Relaxed crystal structures

Mg2Sn9O13 (C2/m), relaxed in r2SCAN:
{"group": "C2/m", "cell": {"a": 15.89, "b": 3.153, "c": 16.152, "beta": 116.1}, "sites": [["Mg", "4i", 0.0802, 0, 0.2672], ["Sn", "2a", 0, 0, 0], ["Sn", "4i", 0.1928, 0, 0.5773], ["Sn", "4i", 0.3022, 0, 0.8226], ["Sn", "4i", 0.3599, 0, 0.1112], ["Sn", "4i", 0.4809, 0, 0.3702], ["O", "2d", 0, 0.5, 0.5], ["O", "4i", 0.0702, 0, 0.3879], ["O", "4i", 0.0902, 0, 0.1386], ["O", "4i", 0.1189, 0, 0.6621], ["O", "4i", 0.3223, 0, 0.7048], ["O", "4i", 0.4253, 0, 0.0187], ["O", "4i", 0.4791, 0, 0.2347]]}

MgCuSn (F-43m), relaxed in PBEsol:
{"group": "F-43m", "cell": {"a": 6.154}, "sites": [["Mg", "4a", 0, 0, 0], ["Cu", "4c", 0.25, 0.25, 0.25], ["Sn", "4b", 0.5, 0.5, 0.5]]}

PrMgSn (I4/mmm), relaxed in r2SCAN:
{"group": "I4/mmm", "cell": {"a": 4.53, "c": 16.309}, "sites": [["Pr", "4e", 0, 0, 0.1647], ["Mg", "4c", 0, 0.5, 0], ["Sn", "4e", 0, 0, 0.3677]]}

Ca4MgSn3 (I4/mcm), relaxed in r2SCAN:
{"group": "I4/mcm", "cell": {"a": 12.296, "c": 6.042}, "sites": [["Ca", "16k", 0.0832, 0.2176, 0], ["Mg", "4b", 0, 0.5, 0.25], ["Sn", "4a", 0, 0, 0.25], ["Sn", "8h", 0.1512, 0.6512, 0]]}

K2Mg5Sn3 (I4/mmm), relaxed in r2SCAN:
{"group": "I4/mmm", "cell": {"a": 4.965, "c": 23.402}, "sites": [["K", "4e", 0, 0, 0.3012], ["Mg", "2a", 0, 0, 0], ["Mg", "8g", 0, 0.5, 0.0798], ["Sn", "2b", 0, 0, 0.5], ["Sn", "4e", 0, 0, 0.1411]]}

Mg6Sn2Ge (P-3m1), relaxed in r2SCAN:
{"group": "P-3m1", "cell": {"a": 4.695, "c": 11.47}, "sites": [["Mg", "2c", 0, 0, 0.24], ["Mg", "2d", "1/3", "2/3", 0.076], ["Mg", "2d", "1/3", "2/3", 0.5848], ["Sn", "2d", "1/3", "2/3", 0.3293], ["Ge", "1a", 0, 0, 0]]}
